Relaxed point defects in N2Th3Te2O (P-4m2)

Each is one defect in a periodic cell, named by the atoms that it adds and removes. Nearby atoms may have rearranged, and its site needn't be the most stable one. Unless it was free, the lattice is the bulk crystal's, which may come from another functional.

One O vacancy (N32O15Te32Th48, charge +2), relaxed in r2SCAN+rVV10:
127
Lattice="8.2113 8.2113 0 -8.2113 8.2113 0 0 0 20.8637" pbc="T T T"
N -2.053 2.052 0.004
N -4.105 4.105 0.004
N 0.001 4.105 0.004
N 4.106 4.105 0.005
N -6.158 6.157 0.007
N -2.052 6.157 0.006
N 2.054 6.157 0.006
N -8.21 8.209 0.005
N -4.105 8.209 0.005
N 0 8.209 0.003
N 4.107 8.209 0.003
N -6.158 10.263 0.007
N -2.051 10.263 0.004
N 2.054 10.263 0.003
N 0.001 12.317 0.003
N -2.052 14.368 0.005
Th 0.001 2.052 1.138
Th -4.105 6.158 1.133
Th 0.001 6.156 1.133
Th 4.107 6.156 1.133
Th -4.105 10.263 1.138
Th 0 10.263 1.132
Th 4.107 10.263 1.133
Th 0 14.369 1.133
Te -2.042 4.1 3.289
Te 2.053 4.072 3.309
Te -6.155 8.243 3.309
Te -2.063 8.216 3.289
Te 2.053 8.206 3.278
Te 6.172 8.216 3.29
Te -2.064 12.311 3.29
Te 2.051 12.322 3.28
Th -0.064 2.053 5.403
Th -4.115 6.154 5.382
Th 0.01 6.164 5.382
Th 4.096 6.163 5.382
Th -4.041 10.265 5.403
Th 0.012 10.264 5.378
Th 4.094 10.264 5.378
Th 0.009 14.365 5.382
O -2.053 2.052 6.414
N -4.1 4.104 6.44
N 0.062 4.091 6.433
N 4.04 4.092 6.433
O -2.053 6.158 6.432
O 6.158 6.159 6.432
N -8.146 8.225 6.433
N -4.168 8.225 6.434
N -0.006 8.213 6.44
N 4.112 8.213 6.44
O -2.053 10.264 6.415
O 2.053 10.264 6.436
N -0.007 12.315 6.441
O 2.053 6.189 6.455
O 2.053 14.34 6.455
Th -2.068 4.117 7.807
Th -2.038 8.2 7.807
Th 2.053 8.231 7.82
Th 6.143 8.2 7.807
Th -2.037 12.329 7.807
Th 2.053 12.297 7.82
Th 2.053 4.247 7.913
Th -6.158 8.069 7.914
Te 0.073 2.052 9.128
Te -4.178 10.265 9.128
Te -4.078 6.135 9.329
Te -0.029 6.184 9.329
Te 4.132 6.18 9.328
Te -0.016 10.263 9.292
Te 4.122 10.266 9.292
Te -0.027 14.345 9.328
Te -2.02 4.083 11.533
Te 2.054 4.086 11.542
Te -6.158 8.23 11.54
Te -2.083 8.234 11.531
Te 2.052 8.221 11.537
Te 6.192 8.233 11.534
Te -2.085 12.293 11.532
Te 2.052 12.307 11.538
Th -4.105 6.155 13.048
Th 0.001 6.161 13.048
Th 4.107 6.161 13.048
Th -0.004 10.264 13.048
Th 4.111 10.263 13.048
Th 0 14.366 13.048
Th 0.006 2.052 13.095
Th -4.11 10.263 13.094
O -2.048 2.052 14.432
O 2.054 2.052 14.448
N -4.101 4.107 14.41
N 0.004 4.11 14.431
N 4.103 4.11 14.43
O -6.158 6.157 14.408
O -2.052 6.158 14.405
O 2.054 6.158 14.409
N -4.108 8.205 14.43
N -0.004 8.208 14.41
N 4.111 8.208 14.41
O -2.056 10.263 14.432
O 2.054 10.263 14.414
N -0.004 12.318 14.41
O -2.052 14.369 14.405
N 0.004 16.416 14.43
Th -2.054 4.11 15.474
Th 2.053 4.117 15.488
Th -6.158 8.198 15.488
Th -2.05 8.206 15.474
Th 2.053 8.212 15.459
Th 6.157 8.206 15.474
Th -2.051 12.321 15.474
Th 2.053 12.314 15.459
Te -0.002 2.052 17.603
Te -4.104 6.156 17.595
Te -0.001 6.16 17.595
Te 4.107 6.161 17.595
Te -4.102 10.264 17.601
Te 0.001 10.264 17.592
Te 4.106 10.263 17.592
Te -0.001 14.367 17.595
Th -2.052 4.104 19.728
Th 2.054 4.103 19.73
Th -6.158 8.211 19.73
Th -2.053 8.211 19.727
Th 2.053 8.21 19.727
Th 6.16 8.211 19.728
Th -2.053 12.315 19.728
Th 2.054 12.316 19.727

One O vacancy (N32O15Te32Th48, charge +1, atomic moments summing to 0.4 μB), loosely relaxed in r2SCAN+rVV10:
127
Lattice="8.2113 8.2113 0 -8.2113 8.2113 0 0 0 20.8637" pbc="T T T"
N -4.105 4.105 0.001
N 0.001 4.105 0.001
N 4.106 4.105 0.002
N -6.158 6.159 0.003
N -2.053 6.158 0.003
N 2.053 6.156 0.002
N -8.21 8.21 0.001
N -4.106 8.21 0.002
N 0 8.21 0.001
N 4.106 8.21 0.001
N -6.158 10.263 0.003
N -2.051 10.263 0.002
N 2.053 10.263 0.002
N 6.158 10.263 0.002
N 0 12.316 0.002
N -2.052 14.369 0.004
Th 0 2.052 1.136
Th -4.105 6.158 1.135
Th 0.001 6.156 1.134
Th 4.106 6.156 1.135
Th -4.105 10.263 1.136
Th 0.001 10.263 1.134
Th 4.106 10.263 1.135
Th 0.001 14.369 1.135
Te -2.043 4.093 3.296
Te 2.054 4.088 3.291
Te -6.156 8.225 3.291
Te -2.063 8.222 3.295
Te 2.054 8.217 3.281
Te 6.168 8.222 3.29
Te -2.063 12.305 3.29
Te 2.055 12.308 3.285
Th -0.015 2.052 5.407
Th -4.112 6.155 5.387
Th 0.008 6.162 5.386
Th 4.099 6.162 5.386
Th -4.089 10.264 5.407
Th 0.002 10.264 5.388
Th 4.105 10.263 5.388
Th 0.007 14.366 5.386
O -2.043 2.052 6.416
N -4.098 4.103 6.434
N 0.053 4.098 6.43
N 4.053 4.098 6.429
O -2.053 6.158 6.428
O 2.053 6.186 6.444
O 6.159 6.158 6.428
N -8.157 8.219 6.43
N -4.158 8.218 6.429
N -0.007 8.214 6.435
N 4.113 8.214 6.435
O -2.062 10.264 6.415
O 2.053 10.264 6.426
N -0.007 12.314 6.435
O 2.053 14.341 6.444
Th -2.059 4.108 7.803
Th -2.047 8.209 7.802
Th 2.053 8.227 7.812
Th 6.153 8.209 7.803
Th -2.046 12.318 7.803
Th 2.054 12.301 7.812
Th 2.053 4.206 7.884
Th -6.158 8.11 7.885
Te 0.056 2.053 9.197
Te -4.159 10.263 9.194
Te -4.085 6.144 9.311
Te -0.016 6.175 9.309
Te 4.127 6.176 9.31
Te -0.009 10.263 9.292
Te 4.12 10.264 9.293
Te -0.015 14.351 9.31
Te -2.037 4.091 11.545
Te 2.052 4.091 11.543
Te -6.16 8.22 11.542
Te -2.071 8.225 11.544
Te 6.175 8.229 11.545
Te -2.07 12.302 11.545
Te 2.049 12.314 11.55
Te 2.049 8.214 11.554
Th 0.004 2.052 13.079
Th -4.105 6.156 13.051
Th -0.001 6.16 13.051
Th 4.107 6.161 13.051
Th -4.109 10.264 13.079
Th -0.002 10.264 13.051
Th 4.109 10.264 13.051
Th -0.001 14.367 13.051
O -2.05 2.052 14.435
O 2.053 2.052 14.442
N -4.102 4.106 14.42
N 0.002 4.108 14.43
N 4.105 4.108 14.43
O -6.158 6.158 14.421
O -2.052 6.158 14.419
O 2.053 6.158 14.421
O 6.159 6.158 14.419
N -8.209 8.208 14.43
N -4.107 8.208 14.43
N -0.002 8.21 14.42
N 4.109 8.21 14.42
O -2.055 10.264 14.434
O 2.053 10.264 14.426
N -0.002 12.318 14.42
Th -2.053 4.108 15.469
Th 2.053 4.112 15.476
Th -6.158 8.204 15.476
Th -2.052 8.208 15.469
Th 2.053 8.211 15.461
Th 6.158 8.208 15.469
Th -2.052 12.32 15.469
Th 2.053 12.316 15.461
Te 0 2.051 17.598
Te -4.102 6.154 17.594
Te -0.002 6.159 17.597
Te 4.105 6.162 17.596
Te -4.103 10.264 17.599
Te 0.002 10.264 17.592
Te 4.105 10.263 17.591
Te -0.001 14.369 17.597
Th -2.052 4.104 19.726
Th 2.053 4.103 19.726
Th -6.158 8.212 19.725
Th -2.054 8.211 19.726
Th 2.053 8.209 19.726
Th 6.16 8.21 19.727
Th -2.053 12.315 19.726
Th 2.053 12.317 19.726

One N vacancy (N31O16Te32Th48, charge +3), relaxed in r2SCAN+rVV10:
127
Lattice="8.2113 8.2113 0 -8.2113 8.2113 0 0 0 20.8637" pbc="T T T"
N -4.104 4.103 0.006
N 0.002 4.104 0.004
N -6.156 6.158 0.007
N -2.053 6.156 0.004
N 2.056 6.156 0.004
N 6.159 6.158 0.007
N -8.21 8.209 0.005
N -4.106 8.209 0.007
N 4.109 8.209 0.006
N -6.156 10.26 0.007
N -2.053 10.261 0.003
N 2.056 10.262 0.003
N 6.159 10.26 0.007
N -4.104 12.315 0.006
N 0.002 12.314 0.003
Th 0.002 2.049 1.13
Th -4.104 6.157 1.127
Th 0.002 6.157 1.123
Th 4.108 6.157 1.126
Th -4.104 10.262 1.126
Th 0.002 10.261 1.122
Th 4.108 10.261 1.126
Th 0.001 14.369 1.13
Te -2.043 4.09 3.302
Te 2.046 4.09 3.301
Te -2.061 8.208 3.292
Te 2.068 8.208 3.292
Te -2.043 12.328 3.301
Te 2.046 12.328 3.302
Te -6.215 8.206 3.367
Te 6.218 8.205 3.365
Th 0.002 2.206 5.394
Th -4.098 6.163 5.385
Th 0.002 6.194 5.367
Th 4.102 6.163 5.385
Th 0.002 10.224 5.367
Th -4.098 10.254 5.385
Th 4.102 10.254 5.384
Th 0.002 14.211 5.393
N 0.002 4.122 6.4
O -6.17 6.204 6.418
O -2.049 6.154 6.438
O 2.053 6.155 6.438
O 6.172 6.204 6.419
N 0.001 8.209 6.447
O -6.17 10.211 6.419
O 6.172 10.211 6.42
O -2.049 10.263 6.438
O 2.053 10.262 6.438
N 0.003 12.295 6.399
N -4.103 4.103 6.45
N -4.08 8.208 6.491
N 4.083 8.208 6.491
N -4.105 12.314 6.451
Th -2.078 4.118 7.814
Th 2.08 4.119 7.814
Th -2.013 8.209 7.834
Th 2.016 8.209 7.835
Th -2.079 12.3 7.814
Th 2.08 12.3 7.813
Th -5.921 8.208 7.952
Th 5.924 8.209 7.954
Te 0.003 1.94 9.032
Te 0.001 14.481 9.031
Te -0.002 6.123 9.291
Te 0.002 10.296 9.291
Te -4.059 6.12 9.356
Te 4.068 6.124 9.354
Te -4.063 10.298 9.353
Te 4.067 10.297 9.355
Te -2.018 4.059 11.521
Te 2.018 4.058 11.522
Te -6.182 8.212 11.524
Te -2.039 8.21 11.534
Te 2.04 8.212 11.536
Te 6.183 8.211 11.525
Te -2.016 12.363 11.522
Te 2.019 12.359 11.521
Th -4.102 6.157 13.046
Th 4.103 6.157 13.046
Th -4.101 10.265 13.046
Th 4.103 10.266 13.046
Th 0.001 2.047 13.106
Th 0.001 6.153 13.057
Th 0.001 10.269 13.057
Th 0.001 14.375 13.106
N 0.001 0 14.447
N -4.105 4.106 14.402
N 0.001 4.101 14.434
N 4.107 4.106 14.402
O -6.15 6.163 14.427
O -2.053 6.154 14.406
O 2.055 6.154 14.406
O 6.152 6.163 14.427
N -4.104 8.212 14.405
N 0.001 8.211 14.416
N 4.107 8.211 14.405
O -6.15 10.26 14.427
O -2.053 10.269 14.406
O 2.055 10.269 14.406
O 6.152 10.26 14.427
N 0.001 12.321 14.434
Th -2.058 4.108 15.476
Th 2.059 4.108 15.476
Th -6.143 8.211 15.489
Th -2.051 8.211 15.462
Th 2.053 8.211 15.462
Th 6.144 8.212 15.49
Th -2.058 12.315 15.476
Th 2.06 12.315 15.476
Te 0.002 2.054 17.598
Te -4.105 6.158 17.59
Te -0.001 6.161 17.589
Te 4.104 6.159 17.59
Te -4.105 10.264 17.59
Te 0.001 10.261 17.589
Te 4.105 10.263 17.59
Te 0.001 14.367 17.597
Th -2.05 4.102 19.723
Th 2.053 4.102 19.724
Th -6.159 8.209 19.723
Th -2.053 8.209 19.719
Th 2.056 8.209 19.719
Th 6.162 8.209 19.722
Th -2.05 12.316 19.724
Th 2.054 12.316 19.723
N 0.002 8.209 20.861

One N vacancy (N31O16Te32Th48, charge +1), loosely relaxed in r2SCAN+rVV10:
127
Lattice="8.2113 8.2113 0 -8.2113 8.2113 0 0 0 20.8637" pbc="T T T"
N -2.051 2.051 0.005
N -4.104 4.104 0.004
N 0.002 4.105 0.002
N -6.157 6.157 0.005
N -2.053 6.157 0.005
N 2.056 6.157 0.005
N -8.21 8.21 0.004
N -4.105 8.21 0.004
N 0.002 8.21 0.001
N 4.109 8.21 0.004
N -6.157 10.262 0.005
N -2.053 10.262 0.005
N 2.056 10.262 0.005
N -4.104 12.315 0.004
N 0.002 12.315 0.003
N -2.052 14.369 0.005
Th 0.002 2.05 1.136
Th -4.106 6.157 1.136
Th 0.002 6.157 1.133
Th 4.109 6.157 1.136
Th -4.106 10.262 1.136
Th 0.002 10.263 1.133
Th 4.109 10.262 1.136
Th 0.002 14.369 1.137
Te -2.045 4.099 3.276
Te 2.049 4.099 3.276
Te -6.184 8.209 3.308
Te -2.058 8.209 3.27
Te 2.061 8.21 3.269
Te 6.188 8.209 3.309
Te -2.046 12.322 3.276
Te 2.049 12.321 3.276
Th 0.002 2.132 5.389
Th -4.102 6.158 5.386
Th 0.002 6.169 5.383
Th 4.105 6.158 5.386
Th 0.002 10.249 5.383
Th -4.102 10.26 5.386
Th 4.106 10.26 5.386
Th 0.002 14.286 5.389
N -4.103 4.103 6.435
N 0.002 4.109 6.426
O -6.168 6.185 6.402
O -2.049 6.154 6.427
O 2.052 6.155 6.427
O 6.171 6.184 6.402
N 0.001 8.209 6.437
O -6.168 10.232 6.402
O 6.171 10.233 6.402
O -2.049 10.264 6.427
O 2.052 10.263 6.427
N -4.104 12.315 6.435
N 0.003 12.309 6.426
N -4.09 8.209 6.457
N 4.094 8.209 6.458
Th -2.061 4.105 7.809
Th 2.064 4.105 7.809
Th -2.035 8.21 7.819
Th 2.038 8.209 7.818
Th -2.061 12.313 7.809
Th 2.064 12.314 7.808
Th -6.021 8.209 7.882
Th 6.024 8.21 7.881
Te -0.001 14.428 9.149
Te 0.003 1.991 9.151
Te -4.087 6.135 9.312
Te -0.002 6.148 9.291
Te 4.095 6.137 9.313
Te -4.093 10.283 9.312
Te 0.004 10.27 9.29
Te 4.091 10.281 9.314
Te -2.035 4.087 11.55
Te 2.038 4.082 11.551
Te -6.167 8.213 11.552
Te -2.048 8.207 11.555
Te 2.052 8.213 11.556
Te 6.168 8.209 11.55
Te -2.036 12.336 11.551
Te 2.037 12.332 11.551
Th 0 2.049 13.08
Th -4.104 6.156 13.05
Th 0.001 6.155 13.053
Th 4.105 6.155 13.05
Th -4.103 10.264 13.05
Th 0 10.265 13.053
Th 4.106 10.264 13.05
Th 0.001 14.371 13.08
N -4.105 4.105 14.421
N 0.001 4.101 14.434
O -6.155 6.159 14.435
O -2.052 6.155 14.424
O 2.054 6.155 14.424
O 6.156 6.159 14.435
N -8.211 8.21 14.44
N -4.105 8.21 14.422
N 0.001 8.21 14.424
N 4.107 8.21 14.422
O -6.155 10.261 14.435
O -2.052 10.265 14.424
O 2.054 10.265 14.424
O 6.156 10.261 14.434
N -4.105 12.316 14.421
N 0.001 12.319 14.435
Th -2.055 4.106 15.474
Th 2.056 4.106 15.474
Th -6.15 8.21 15.48
Th -2.051 8.21 15.466
Th 2.053 8.21 15.465
Th 6.151 8.21 15.48
Th -2.055 12.314 15.474
Th 2.056 12.314 15.474
Te 0.001 2.053 17.606
Te -4.104 6.156 17.601
Te 0.001 6.157 17.601
Te 4.106 6.157 17.602
Te -4.104 10.264 17.601
Te 0.001 10.263 17.6
Te 4.106 10.264 17.601
Te 0.001 14.367 17.605
Th -2.051 4.104 19.729
Th 2.055 4.104 19.729
Th -6.158 8.21 19.729
Th -2.052 8.21 19.729
Th 2.056 8.21 19.729
Th 6.161 8.21 19.729
Th -2.051 12.315 19.729
Th 2.055 12.315 19.73

One N vacancy (N31O16Te32Th48, charge +2, atomic moments summing to 0.4 μB), relaxed in r2SCAN+rVV10:
127
Lattice="8.2113 8.2113 0 -8.2113 8.2113 0 0 0 20.8637" pbc="T T T"
N -2.052 2.05 0.006
N -4.104 4.104 0.005
N 0.002 4.105 0.003
N -6.156 6.158 0.006
N -2.052 6.157 0.005
N 2.056 6.157 0.005
N -8.21 8.21 0.005
N -4.106 8.21 0.006
N 0.002 8.21 0.001
N 4.109 8.21 0.006
N -6.156 10.262 0.006
N -2.052 10.262 0.005
N 2.056 10.262 0.005
N -4.104 12.315 0.005
N 0.002 12.315 0.003
N -2.052 14.369 0.006
Th 0.002 2.05 1.134
Th -4.105 6.157 1.131
Th 0.002 6.157 1.129
Th 4.108 6.157 1.131
Th -4.105 10.262 1.131
Th 0.002 10.262 1.129
Th 4.108 10.262 1.13
Th 0.002 14.37 1.133
Te -2.043 4.092 3.288
Te 2.045 4.091 3.288
Te -6.193 8.209 3.329
Te -2.057 8.21 3.278
Te 2.062 8.209 3.277
Te 6.197 8.21 3.329
Te -2.043 12.327 3.288
Te 2.045 12.327 3.287
Th 0.002 2.163 5.401
Th -4.097 6.161 5.385
Th 0.002 6.182 5.375
Th 4.101 6.161 5.385
Th 0.002 10.237 5.375
Th -4.098 10.258 5.385
Th 4.101 10.258 5.385
Th 0.002 14.255 5.401
N -4.104 4.104 6.444
N 0.002 4.116 6.409
O -6.166 6.202 6.412
O -2.049 6.154 6.435
O 2.051 6.155 6.435
O 6.168 6.201 6.412
N 0.001 8.21 6.443
O -6.166 10.217 6.413
O 6.169 10.218 6.413
O -2.049 10.265 6.435
O 2.052 10.264 6.435
N -4.105 12.315 6.444
N 0.002 12.303 6.409
N -4.083 8.21 6.475
N 4.086 8.209 6.476
Th -2.067 4.114 7.812
Th 2.07 4.114 7.812
Th -2.021 8.209 7.83
Th 2.024 8.21 7.83
Th -2.067 12.306 7.812
Th 2.07 12.305 7.812
Th -5.965 8.21 7.916
Th 5.968 8.209 7.916
Te 0.001 1.963 9.094
Te 0.003 14.457 9.092
Te -4.08 6.13 9.332
Te 0.005 6.139 9.296
Te 4.078 6.131 9.333
Te -4.075 10.289 9.333
Te -0.003 10.281 9.296
Te 4.085 10.288 9.333
Te -2.03 4.07 11.536
Te 2.031 4.076 11.536
Te -6.175 8.207 11.536
Te -2.043 8.213 11.542
Te 2.046 8.206 11.543
Te 6.176 8.214 11.535
Te -2.029 12.343 11.536
Te 2.033 12.35 11.536
Th -4.102 6.155 13.048
Th 4.105 6.155 13.048
Th -4.103 10.264 13.048
Th 4.104 10.264 13.048
Th 0.001 2.047 13.092
Th 0 6.153 13.052
Th 0.002 10.267 13.052
Th 0.001 14.372 13.092
N -4.105 4.104 14.411
N 0.001 4.1 14.433
O -6.153 6.16 14.432
O -2.052 6.153 14.415
O 2.054 6.153 14.415
O 6.155 6.16 14.431
N -8.21 8.21 14.443
N -4.105 8.21 14.414
N 0.001 8.21 14.417
N 4.107 8.21 14.414
O -6.153 10.26 14.431
O -2.052 10.266 14.415
O 2.054 10.266 14.415
O 6.155 10.26 14.431
N -4.105 12.315 14.411
N 0.001 12.319 14.433
Th -2.056 4.106 15.473
Th 2.058 4.106 15.473
Th -6.146 8.21 15.484
Th -2.051 8.21 15.462
Th 2.052 8.21 15.462
Th 6.148 8.21 15.484
Th -2.056 12.313 15.473
Th 2.058 12.313 15.473
Te 0.001 2.053 17.603
Te -4.104 6.157 17.597
Te 0.001 6.158 17.596
Te 4.105 6.156 17.597
Te -4.104 10.263 17.597
Te 0.002 10.262 17.596
Te 4.105 10.263 17.597
Te 0.001 14.367 17.603
Th -2.051 4.103 19.726
Th 2.054 4.103 19.726
Th -6.159 8.21 19.726
Th -2.052 8.21 19.723
Th 2.055 8.21 19.723
Th 6.162 8.209 19.726
Th -2.051 12.316 19.726
Th 2.054 12.316 19.726

One Te vacancy (N32O16Te31Th48, charge +2), relaxed in r2SCAN+rVV10:
127
Lattice="8.2113 8.2113 0 -8.2113 8.2113 0 0 0 20.8637" pbc="T T T"
N 2.052 2.051 0.008
N -0.001 4.104 0.007
N 4.104 4.103 -0.001
N -2.053 6.157 0.001
N 2.051 6.157 0.001
N -4.107 8.21 -0.001
N -0.001 8.21 -0.001
N 4.105 8.21 -0.001
N 8.211 8.21 0.008
N -2.053 10.262 0.001
N 2.052 10.262 0.001
N 6.158 10.262 0.008
N -0.001 12.314 -0.001
N 4.105 12.314 -0.001
N -2.053 14.368 0.001
N 2.051 14.368 0.001
Th -0.001 2.051 1.139
Th -4.107 6.157 1.125
Th -0.001 6.16 1.133
Th 4.105 6.157 1.125
Th -4.103 10.262 1.132
Th -0.001 10.262 1.13
Th 4.102 10.262 1.132
Th -0.001 14.365 1.134
Te -2.043 4.096 3.307
Te 2.042 4.098 3.309
Te -6.169 8.22 3.308
Te -2.056 8.204 3.292
Te 2.056 8.205 3.292
Te 6.168 8.219 3.308
Te -2.057 12.323 3.292
Te 2.056 12.324 3.292
Th -0.001 2.054 5.417
Th -0.001 6.141 5.437
Th -4.106 6.16 5.363
Th 4.105 6.16 5.364
Th -4.114 10.266 5.414
Th -0.001 10.266 5.395
Th 4.113 10.266 5.414
Th 0 14.391 5.437
O -2.064 6.143 6.449
O 2.062 6.143 6.449
O -6.149 6.177 6.45
O 6.147 6.176 6.45
N -0.001 8.202 6.444
O -2.06 10.266 6.439
O 2.058 10.265 6.439
N -0.001 12.328 6.444
O -2.037 2.053 6.542
O 2.036 2.054 6.541
N -4.093 4.119 6.454
N 4.092 4.12 6.453
N -4.118 8.199 6.454
N 4.118 8.199 6.454
N 0 0.056 6.574
N -0.001 4.05 6.574
Th -2.125 4.156 7.812
Th 2.123 4.156 7.812
Th -6.088 8.163 7.813
Th -2.044 8.217 7.83
Th 2.042 8.216 7.83
Th 6.085 8.163 7.813
Th -2.042 12.315 7.829
Th 2.041 12.314 7.83
Te -0.003 6.146 9.296
Te -4.104 6.157 9.338
Te 4.105 6.155 9.337
Te -4.125 10.268 9.308
Te -0.003 10.266 9.298
Te 4.122 10.269 9.307
Te -0.002 14.385 9.297
Te -1.992 4.037 11.474
Te 1.989 4.034 11.475
Te -2.054 8.212 11.527
Te 2.05 8.213 11.529
Te -6.225 8.284 11.476
Te 6.224 8.282 11.477
Te -2.056 12.317 11.526
Te 2.055 12.317 11.527
Th -4.107 6.16 13.005
Th -0.001 6.156 13.033
Th 4.105 6.16 13.005
Th -4.116 10.265 13.031
Th -0.001 10.266 13.035
Th 4.114 10.265 13.031
Th -0.001 14.374 13.033
Th -0.001 2.054 13.127
N -4.097 4.116 14.381
N -0.001 4.115 14.438
N 4.095 4.116 14.381
O -6.154 6.166 14.377
O -2.06 6.153 14.377
O 2.058 6.152 14.377
O 6.151 6.167 14.377
N -4.116 8.203 14.382
N -0.001 8.207 14.4
N 4.114 8.203 14.381
O -6.154 10.265 14.444
O -2.06 10.265 14.403
O 2.058 10.265 14.403
O 6.153 10.265 14.443
N -0.001 12.323 14.4
N -0.001 16.415 14.438
Th -2.059 8.208 15.438
Th 2.056 8.208 15.438
Th -2.059 12.322 15.437
Th 2.056 12.322 15.437
Th -2.065 4.12 15.474
Th 2.062 4.12 15.474
Th -6.149 8.199 15.474
Th 6.147 8.199 15.474
Te -0.001 2.053 17.607
Te -4.106 6.159 17.587
Te -0.001 6.163 17.591
Te 4.105 6.158 17.587
Te -4.103 10.264 17.589
Te -0.001 10.264 17.584
Te 4.103 10.264 17.59
Te 0 14.365 17.591
Th -2.051 4.102 19.726
Th 2.049 4.102 19.726
Th -6.162 8.212 19.726
Th -2.052 8.211 19.721
Th 2.05 8.21 19.72
Th 6.161 8.212 19.726
Th -2.052 12.314 19.721
Th 2.05 12.314 19.721

One Th vacancy (N32O16Te32Th47, charge -4), relaxed in r2SCAN+rVV10:
127
Lattice="8.2113 8.2113 0 -8.2113 8.2113 0 0 0 20.8637" pbc="T T T"
N 0.001 0.012 0.033
N -2.039 2.052 0.036
N 2.041 2.052 0.037
N 0.001 4.093 0.033
Th -4.105 6.158 1.142
Th 4.107 6.158 1.143
Th 0.001 10.264 1.137
Th 0.001 2.052 1.234
Th 0.001 6.164 1.152
Th -4.098 10.264 1.153
Th 4.1 10.264 1.153
Th 0.001 14.363 1.152
Te -2.112 4.178 3.175
Te 2.114 4.178 3.176
Te -6.097 8.138 3.177
Te 6.099 8.138 3.177
Te -2.038 8.235 3.175
Te 2.039 8.235 3.175
Te -2.038 12.292 3.176
Te 2.039 12.292 3.175
Th 0.001 6.095 5.362
Th -4.104 6.157 5.367
Th 4.107 6.157 5.366
Th -4.189 10.263 5.383
Th 0.001 10.263 5.392
Th 4.192 10.263 5.383
Th 0.001 14.431 5.361
O -2.067 6.187 6.391
O 2.069 6.186 6.39
N -4.085 8.202 6.389
N 0.001 8.206 6.403
N 4.087 8.202 6.389
O -2.067 10.263 6.392
O 2.069 10.263 6.392
N -4.085 12.324 6.389
N 0.001 12.32 6.403
N 4.088 12.324 6.39
O -2.067 14.34 6.391
O 2.069 14.339 6.391
N 0.001 4.319 6.589
O -6.025 10.263 6.566
O 6.027 10.263 6.568
N 0.001 16.207 6.589
Th -1.972 4.056 7.723
Th 1.974 4.057 7.722
Th -6.238 8.258 7.723
Th 6.24 8.259 7.723
Th -2.068 8.201 7.752
Th 2.071 8.2 7.752
Th -2.069 12.325 7.752
Th 2.071 12.326 7.752
Te -4.101 6.159 9.274
Te 4.109 6.16 9.273
Te -4.079 10.261 9.33
Te 0.005 10.265 9.268
Te 4.073 10.261 9.332
Te 0.006 2.053 9.385
Te -0.005 6.192 9.365
Te -0.005 14.331 9.363
Te -2.06 4.116 11.608
Te 2.061 4.106 11.608
Te -6.144 8.209 11.608
Te -2.056 8.209 11.617
Te 2.058 8.218 11.617
Te 6.147 8.199 11.608
Te -2.05 12.318 11.617
Te 2.053 12.309 11.617
Th -0.001 2.051 13.039
Th 0.001 6.157 13.041
Th 0.001 14.37 13.04
Th -4.106 6.157 13.055
Th 4.105 6.157 13.055
Th -4.105 10.264 13.051
Th 0 10.263 13.066
Th 4.108 10.263 13.051
N 0 0.001 14.445
N 0 4.103 14.445
O -2.052 2.052 14.451
O 2.053 2.052 14.451
N -4.105 4.107 14.452
N 4.106 4.107 14.453
O -6.158 6.158 14.452
O -2.053 6.157 14.451
O 2.053 6.157 14.452
O 6.159 6.158 14.452
N -4.105 8.209 14.452
N 0 8.212 14.453
N 4.106 8.208 14.452
O -2.053 10.263 14.46
O 2.054 10.263 14.46
N 0 12.314 14.453
Th -2.051 4.105 15.467
Th 2.051 4.105 15.467
Th -6.161 8.21 15.467
Th -2.054 8.208 15.47
Th 2.054 8.208 15.469
Th 6.161 8.21 15.467
Th -2.054 12.319 15.47
Th 2.054 12.319 15.469
Te 0 2.053 17.615
Te 0 6.149 17.605
Te -4.104 6.158 17.604
Te 4.107 6.158 17.605
Te -4.113 10.264 17.606
Te 0.001 10.264 17.6
Te 4.117 10.264 17.607
Te -0.001 14.378 17.605
Th -2.053 8.21 19.731
Th 2.055 8.21 19.731
Th -2.053 12.317 19.731
Th 2.056 12.318 19.731
Th -2.04 4.094 19.76
Th 2.042 4.093 19.76
Th -6.169 8.223 19.76
Th 6.171 8.222 19.76
N -2.046 6.159 20.846
N 2.048 6.159 20.846
N -4.104 8.217 20.845
N 0.001 8.212 20.845
N 4.107 8.217 20.845
N -2.053 10.264 20.846
N 2.055 10.264 20.847
N -4.105 12.31 20.845
N 0.001 12.316 20.845
N 4.107 12.31 20.845
N -2.046 14.368 20.845
N 2.048 14.368 20.845
